Relaxed structures from a DFT study of an O vacancy in amorphous In-Ga-Zn oxide (In:Ga:Zn = 2:1:1)

They can include metastable forms and reference structures, such as a clean host or a free molecule. Learned potentials proposed many of the starting structures, and made any amorphous part.

A periodic cell (Ga18In36O98Zn18), relaxed in HSE06:
170
Lattice="12.999 0 0 0 12.999 0 0 0 12.999" pbc="T T T"
O 7.644 7.182 0.046
O 5.622 9.928 0.018
Zn 0.903 0.989 0.119
In 10.244 4.484 0.221
In 6.519 0.397 0.258
O 1.369 2.864 0.305
O 9.506 9.478 0.334
O 0.648 10.201 0.43
O 7.903 11.82 0.39
In 3.442 2.508 0.657
In 0.555 4.7 0.779
O 10.823 12.25 0.847
In 6.511 3.629 0.914
O 8.365 4.786 0.867
In 10.569 1.276 0.984
O 4.551 4.31 1.086
In 0.034 8.171 1.058
In 2.564 11.562 1.167
O 5.342 1.648 1.387
O 11.65 3.278 1.424
O 12.296 6.209 1.517
Ga 8.037 6.438 1.665
Zn 3.716 8.041 1.701
O 0.701 12.802 1.702
O 8.51 1.038 1.76
In 12.325 11.185 1.838
Zn 5.919 10.433 1.875
O 1.865 7.753 1.997
Ga 8.363 12.184 2.173
O 11.752 9.209 2.296
O 9.623 6.945 2.394
O 7.46 9.063 2.403
In 9.648 9.092 2.394
O 1.63 4.848 2.729
O 6.58 12.041 2.724
O 2.955 1.997 2.813
O 7.203 3.72 2.931
O 6.647 6.463 2.904
O 4.773 9.127 2.922
O 10.968 1.283 3.086
O 9.568 11.196 3.118
Zn 1.381 0.75 3.199
Zn 4.744 1.084 3.168
Ga 11.81 2.912 3.232
In 11.307 6.243 3.359
Ga 1.697 6.599 3.411
Zn 3.564 10.774 3.501
In 8.158 2.019 3.564
Ga 6.29 8.206 3.59
Ga 2.094 3.394 3.72
O 0.441 2.46 4.021
O 11.059 4.327 4.04
O 12.463 11.294 4.032
Ga 6.957 5.07 4.132
O 0.084 6.87 4.234
O 6.223 1.485 4.392
In 10.786 12.699 4.429
O 3.143 6.899 4.483
O 4.441 12.396 4.474
O 8.613 0.161 4.63
O 9.848 8.814 4.554
O 1.815 0.045 4.884
O 2.585 9.887 4.884
In 6.517 12.377 4.915
Zn 11.527 9.743 4.999
Zn 8.909 10.503 4.965
O 9.075 2.816 5.248
O 2.874 3.718 5.307
O 5.618 4.627 5.312
O 8.213 5.773 5.306
O 7.074 10.395 5.304
O 5.902 7.872 5.359
Zn 3.819 5.393 5.456
In 1.098 11.185 5.459
Zn 5.557 2.732 5.716
O 10.91 6.412 5.793
Zn 9.229 7.44 5.766
Ga 3.376 0.048 5.877
In 3.689 8.388 5.914
O 10.42 11.222 5.944
Zn 0.016 1.955 5.956
In 10.186 4.411 5.997
Ga 12.648 7.039 6.021
O 11.679 0.586 6.095
O 12.665 8.842 6.253
In 8.487 1.283 6.461
Zn 6.734 6.461 6.534
O 4.286 1.457 6.694
Ga 6.682 9.453 6.829
Zn 2.727 2.765 6.992
O 11.892 3.386 7.044
O 7.017 12.798 6.999
O 0.726 6.082 7.112
O 2.76 11.869 7.138
O 6.906 2.464 7.21
O 3.873 6.438 7.176
O 7.969 8.082 7.239
O 4.913 9.48 7.237
O 1.316 1.566 7.268
O 0.088 11.4 7.284
Ga 11.322 12.157 7.373
O 9.134 4.432 7.802
O 2.366 8.842 7.768
O 9.775 0.53 7.858
Zn 0.522 9.53 7.856
O 6.428 5.404 8.097
Zn 11.282 1.884 8.181
Ga 7.417 3.885 8.208
In 5.693 0.932 8.372
O 2.637 4.093 8.429
In 0.013 4.648 8.441
In 2.257 6.869 8.424
O 7.315 10.332 8.477
In 3.62 10.476 8.546
In 1.326 12.892 8.489
In 4.548 4.867 8.616
O 10.365 10.977 8.646
In 8.511 12.051 8.597
O 12.206 0.235 9.011
O 5.174 2.87 9.227
O 11.255 5.456 9.244
O 4.773 12.162 9.235
In 8.356 8.7 9.329
Ga 9.732 4.428 9.575
O 12.936 9.256 9.633
O 7.328 0.334 9.764
O 10.492 2.7 9.814
O 0.916 6.234 9.818
Ga 11.259 9.88 9.814
O 2.016 11.304 9.835
O 2.462 0.964 9.94
O 0.448 3.245 9.903
O 7.953 3.556 9.957
Zn 5.295 7.616 10.041
O 4.006 6.234 10.117
O 10.251 8.363 10.076
In 2.461 2.96 10.205
O 7.155 7.356 10.333
O 4.864 9.494 10.305
In 6.252 11.242 10.478
Ga 11.585 12.834 10.693
In 11.396 6.695 10.844
In 8.662 1.756 10.855
Zn 5.858 3.184 10.994
O 8.05 10.242 11.013
O 9.763 12.949 11.001
In 3.429 12.578 11.108
O 9.431 5.54 11.218
O 2.4 8.461 11.204
O 11.668 11.043 11.238
In 11.999 2.894 11.28
In 1.04 10.057 11.303
Ga 1.436 6.931 11.42
Ga 7.652 6.044 11.577
O 3.846 3.368 11.655
O 5.383 12.544 11.824
O 12.383 0.962 11.933
O 6.212 4.947 11.905
O 12.79 7.69 12.014
Ga 4.056 9.206 12.03
O 11.971 4.818 12.119
O 7.038 2.198 12.279
O 3.028 10.771 12.271
In 9.689 11.273 12.323
O 10.017 2.529 12.422
In 4.128 5.506 12.383
O 2.012 5.682 12.591
In 7.519 9.201 12.832
O 2.797 0.451 12.989
O 4.331 7.562 12.958

A periodic cell (Ga18In36O98Zn18), relaxed in r2SCAN:
170
Lattice="12.999 0 0 0 12.999 0 0 0 12.999" pbc="T T T"
O 7.629 7.188 0.045
In 7.524 9.227 0.039
Zn 0.822 1.075 0.112
O 4.336 7.577 0.079
In 10.259 4.604 0.181
O 1.396 2.861 0.404
O 9.562 9.528 0.368
O 7.822 11.944 0.362
O 0.656 10.264 0.484
In 3.487 2.461 0.718
O 8.283 4.739 0.713
In 0.531 4.685 0.797
O 10.836 12.347 0.776
In 2.32 11.645 0.918
In 10.498 1.367 1.029
In 6.647 3.276 1.09
In 12.982 8.173 1.108
O 5.361 1.428 1.246
O 4.748 4.19 1.183
O 11.632 3.321 1.438
O 12.225 6.2 1.507
Ga 7.984 6.34 1.631
O 0.68 12.824 1.682
O 8.504 1.171 1.846
Zn 3.683 8.048 1.836
Zn 5.567 10.715 1.774
In 12.211 11.233 1.869
O 1.821 7.756 1.987
Ga 8.21 12.306 2.144
O 3.873 11.777 2.206
O 7.457 9.087 2.32
O 9.578 6.9 2.356
In 9.608 9.096 2.413
O 11.728 9.223 2.358
O 1.628 4.816 2.708
O 2.983 1.929 2.799
O 6.621 6.463 2.881
O 4.78 9.195 2.899
O 6.538 12.039 2.877
Zn 4.879 0.566 2.983
O 7.423 3.778 3.003
O 10.96 1.325 3.135
O 9.5 11.304 3.072
Zn 1.424 0.724 3.202
Ga 11.846 2.933 3.247
In 11.262 6.259 3.383
Ga 1.702 6.563 3.388
Ga 6.281 8.245 3.505
In 8.248 2.036 3.729
Ga 2.138 3.344 3.67
Zn 3.729 10.828 3.899
O 0.47 2.414 4.014
O 12.413 11.32 4.025
O 11.101 4.333 4.095
Ga 6.963 5.119 4.161
O 0.1 6.842 4.223
O 6.229 1.474 4.32
O 3.246 6.876 4.295
O 9.795 8.848 4.541
In 10.767 12.739 4.477
O 1.908 12.724 4.698
O 8.636 0.188 4.813
O 4.498 12.379 4.826
O 2.563 9.725 4.883
Zn 8.877 10.587 4.915
Zn 11.475 9.756 4.957
In 6.543 12.437 5.089
O 2.841 3.737 5.28
O 5.614 4.579 5.279
Zn 3.849 5.377 5.324
O 8.21 5.834 5.341
O 5.874 7.848 5.263
O 9.146 2.828 5.435
O 7.083 10.429 5.393
In 1.053 11.013 5.474
Zn 5.523 2.678 5.64
O 10.924 6.499 5.777
Zn 9.207 7.497 5.788
Zn 0.022 1.957 5.941
In 3.767 8.308 5.887
O 10.415 11.204 5.949
Ga 3.21 0.135 5.99
Ga 12.685 7.1 6.002
In 10.256 4.466 6.054
O 12.753 8.932 6.145
O 11.655 0.625 6.177
Zn 6.729 6.597 6.526
In 8.457 1.316 6.641
O 4.286 1.514 6.747
O 1.554 1.312 6.899
Zn 2.729 2.807 6.976
O 3.78 6.43 7.044
Ga 6.734 9.598 6.972
O 11.998 3.37 7.054
O 0.708 6.2 7.18
O 2.737 11.803 7.194
O 6.982 12.848 7.177
O 6.848 2.564 7.263
O 7.981 8.168 7.267
O 4.953 9.422 7.282
O 0.03 11.386 7.302
Ga 11.251 12.137 7.4
O 9.144 4.614 7.815
O 2.347 8.881 7.792
Zn 0.503 9.532 7.868
O 9.776 0.492 7.966
O 6.373 5.513 8.059
Zn 11.265 1.883 8.155
Ga 7.434 4.034 8.155
In 5.634 1.017 8.439
O 2.501 4.127 8.373
In 0.132 4.628 8.449
In 1.274 12.856 8.442
In 4.476 4.893 8.468
In 2.258 6.941 8.499
In 3.629 10.429 8.566
O 7.292 10.403 8.63
O 10.321 10.946 8.684
In 8.499 12.13 8.924
O 12.216 0.267 9.011
O 11.322 5.423 9.206
O 4.94 2.931 9.29
In 8.401 8.74 9.382
O 4.782 12.117 9.438
Ga 9.734 4.52 9.588
O 12.892 9.131 9.608
O 2.537 0.985 9.726
O 10.452 2.747 9.765
Ga 11.253 9.875 9.83
O 7.249 0.552 9.877
O 0.517 3.172 9.901
O 7.901 3.678 9.928
O 0.849 6.261 9.92
O 3.858 6.321 9.906
O 1.915 11.289 9.866
Zn 5.347 7.471 9.973
O 10.289 8.341 10.121
In 2.585 2.963 10.194
O 7.19 7.371 10.293
O 4.836 9.369 10.288
In 11.629 6.75 10.714
In 6.155 11.033 10.704
Ga 11.593 12.832 10.69
In 8.662 1.873 10.859
O 9.73 12.922 10.89
Zn 5.854 3.325 10.974
In 3.33 12.557 10.992
O 8.093 10.239 11.103
In 11.987 2.933 11.224
O 9.463 5.573 11.219
O 2.411 8.448 11.205
O 11.742 11.04 11.235
In 0.956 9.983 11.3
Ga 1.524 6.894 11.507
O 6.073 5.152 11.635
Ga 7.663 6.063 11.56
O 3.845 3.385 11.759
O 12.352 0.997 11.902
Ga 4.037 9.115 12.021
O 12.039 4.857 12.091
O 12.89 7.783 12.053
O 6.982 2.22 12.216
O 3.092 10.751 12.218
O 10.023 2.596 12.398
In 9.631 11.332 12.351
In 4.214 5.472 12.602
In 6.171 0.253 12.652
O 2.086 5.662 12.685
O 2.706 0.48 12.796
O 5.627 10.058 12.867

A periodic cell (Ga18In36O98Zn18), relaxed in HSE06:
170
Lattice="12.999 0 0 0 12.999 0 0 0 12.999" pbc="T T T"
O 7.657 7.198 0.041
O 4.33 7.573 0.05
Zn 0.824 1.075 0.113
In 7.522 9.229 0.058
In 10.22 4.506 0.189
O 1.378 2.875 0.389
O 9.538 9.55 0.378
O 0.683 10.272 0.447
O 7.839 11.979 0.375
In 3.468 2.479 0.7
In 0.541 4.701 0.792
O 8.29 4.747 0.758
O 10.864 12.336 0.764
In 2.341 11.661 0.89
In 10.494 1.333 1.06
In 6.595 3.345 1.062
O 4.697 4.214 1.139
In 0.008 8.177 1.082
O 5.353 1.462 1.233
O 11.596 3.301 1.451
O 12.287 6.213 1.527
Ga 8.017 6.372 1.635
O 0.713 12.81 1.679
Zn 3.686 8.035 1.81
Zn 5.551 10.716 1.777
O 8.543 1.146 1.901
In 12.241 11.237 1.855
O 1.823 7.774 1.998
O 3.857 11.771 2.21
Ga 8.213 12.293 2.165
O 7.482 9.059 2.333
O 11.74 9.244 2.28
O 9.612 6.91 2.366
In 9.636 9.101 2.414
O 1.629 4.829 2.711
O 2.966 1.951 2.771
O 6.637 6.464 2.867
O 4.783 9.18 2.883
O 6.533 12.037 2.875
Zn 4.891 0.56 2.963
O 7.352 3.758 2.991
O 11.063 1.256 3.117
O 9.502 11.292 3.078
Zn 1.432 0.732 3.208
Ga 11.85 2.907 3.249
In 11.285 6.224 3.364
Ga 1.684 6.576 3.392
Ga 6.28 8.237 3.499
In 8.177 2.034 3.73
Ga 2.136 3.355 3.667
Zn 3.733 10.817 3.904
O 0.478 2.427 4.024
O 12.416 11.298 4.022
O 11.113 4.315 4.09
Ga 6.946 5.119 4.147
O 0.082 6.848 4.226
O 6.2 1.454 4.326
O 3.205 6.883 4.335
O 9.816 8.846 4.542
In 10.762 12.728 4.477
O 1.925 12.736 4.709
O 8.626 0.186 4.799
O 4.508 12.352 4.841
O 2.57 9.742 4.924
Zn 8.883 10.572 4.912
Zn 11.477 9.761 5.011
In 6.541 12.43 5.096
O 2.857 3.721 5.272
O 5.602 4.578 5.261
Zn 3.837 5.378 5.335
O 8.192 5.832 5.323
O 5.861 7.847 5.251
O 9.148 2.809 5.393
O 7.093 10.437 5.409
In 1.053 11.036 5.453
Zn 5.512 2.681 5.64
O 10.917 6.46 5.786
Zn 9.215 7.479 5.778
In 3.772 8.309 5.902
Ga 3.234 0.121 5.999
Zn 0.016 1.958 5.952
In 10.256 4.437 6.037
Ga 12.668 7.077 6.007
O 10.414 11.215 5.953
O 11.651 0.618 6.165
O 12.733 8.898 6.183
Zn 6.734 6.599 6.521
In 8.473 1.307 6.619
O 4.292 1.502 6.757
O 1.544 1.316 6.912
Zn 2.729 2.8 6.973
Ga 6.747 9.603 6.981
O 11.985 3.375 7.075
O 3.799 6.429 7.058
O 6.875 2.552 7.234
O 0.71 6.166 7.161
O 2.757 11.818 7.22
O 6.991 12.854 7.167
O 7.978 8.165 7.268
O 4.968 9.413 7.297
O 0.048 11.388 7.276
Ga 11.264 12.143 7.398
O 9.16 4.56 7.8
O 2.374 8.871 7.823
Zn 0.53 9.531 7.865
O 9.773 0.503 7.957
O 6.382 5.484 8.039
Ga 7.44 4.011 8.148
Zn 11.264 1.882 8.172
In 5.666 1.023 8.429
O 2.552 4.114 8.38
In 1.278 12.859 8.434
In 0.084 4.67 8.471
In 4.499 4.892 8.497
In 2.272 6.914 8.469
In 3.651 10.442 8.563
O 7.324 10.409 8.62
O 10.332 10.969 8.686
In 8.502 12.137 8.914
O 12.218 0.251 9.002
O 5.009 2.931 9.275
O 11.295 5.45 9.253
In 8.38 8.755 9.393
O 4.792 12.129 9.457
Ga 9.728 4.498 9.58
O 12.9 9.192 9.613
O 2.507 1.002 9.735
O 7.276 0.572 9.85
O 10.465 2.745 9.793
Ga 11.249 9.883 9.83
O 0.503 3.222 9.903
O 7.929 3.673 9.921
O 0.883 6.258 9.871
O 3.886 6.328 9.912
O 1.926 11.31 9.865
Zn 5.341 7.522 9.952
O 10.265 8.362 10.12
In 2.553 2.974 10.182
O 7.184 7.362 10.275
O 4.829 9.396 10.303
Ga 11.584 12.826 10.683
In 11.469 6.721 10.818
In 6.133 11.065 10.779
In 8.663 1.863 10.86
O 9.727 12.917 10.893
Zn 5.857 3.323 10.976
In 3.323 12.579 10.971
O 8.056 10.241 11.12
In 11.998 2.921 11.233
O 9.45 5.572 11.23
O 11.719 11.044 11.238
O 2.364 8.468 11.266
In 0.958 10.023 11.278
Ga 1.462 6.904 11.469
Ga 7.648 6.081 11.558
O 3.82 3.396 11.727
O 6.09 5.131 11.686
O 12.386 0.992 11.863
O 12.82 7.729 12.044
Ga 4.016 9.121 12.019
O 11.988 4.822 12.126
O 6.991 2.237 12.23
O 3.129 10.783 12.205
O 10.016 2.532 12.412
In 9.623 11.34 12.358
In 4.179 5.483 12.545
In 6.192 0.283 12.674
O 2.058 5.683 12.651
O 2.715 0.493 12.778
O 5.632 10.044 12.886
